Relaxed surfaces of GeS2 (P21/c)

Miller indices refer to the conventional cell with roughly a = 6.7 Å, b = 16.1 Å, c = 11.4 Å, beta = 90.9°. A slab's termination, or an adsorbate's site, needn't be the most stable one. Unless it was free, the lattice is the bulk crystal's, which may come from another functional.

A (001) slab (16 Ge and 32 S atoms), relaxed in r2SCAN+rVV10:
48
Lattice="6.7191 0 0 0 16.1225 0 0 0 23.0977" pbc="T T F"
S 0.608 5.293 6.912
S 3.947 5.314 6.914
S 5.288 1.824 7.066
S 1.941 8.646 7.163
S 4.596 14.393 7.25
S 1.216 12.191 7.307
S 1.178 15.696 8.144
S 4.532 10.915 8.199
Ge 5.707 16.083 8.206
Ge 2.271 4.949 8.336
Ge 5.631 5.594 8.317
Ge 2.342 10.524 8.284
Ge 4.469 2.465 9.045
Ge 4.556 12.995 8.969
Ge 1.181 13.642 8.985
S 2.281 2.867 9.114
Ge 1.127 8.019 9.149
S 5.654 7.632 9.211
S 5.6 4.143 9.985
S 2.224 6.311 10.09
S 4.879 0.595 10.186
S 1.539 9.891 10.276
S 2.869 13.33 10.383
S 6.206 13.356 10.398
S 0.513 2.767 12.7
S 3.85 2.792 12.715
S 5.18 6.232 12.822
S 1.84 15.527 12.912
S 4.495 9.812 13.008
S 1.119 11.979 13.112
Ge 5.593 8.103 13.949
S 1.065 8.49 13.887
S 4.439 13.255 13.983
Ge 5.538 2.48 14.112
Ge 2.163 3.128 14.129
Ge 2.25 13.658 14.053
Ge 4.378 5.598 14.814
Ge 1.088 10.528 14.781
Ge 4.448 11.173 14.762
Ge 1.012 0.039 14.892
S 2.187 5.207 14.899
S 5.541 0.426 14.954
S 2.123 1.73 15.848
S 5.503 3.932 15.791
S 4.779 7.477 15.935
S 1.431 14.299 16.032
S 2.772 10.808 16.184
S 6.111 10.83 16.186
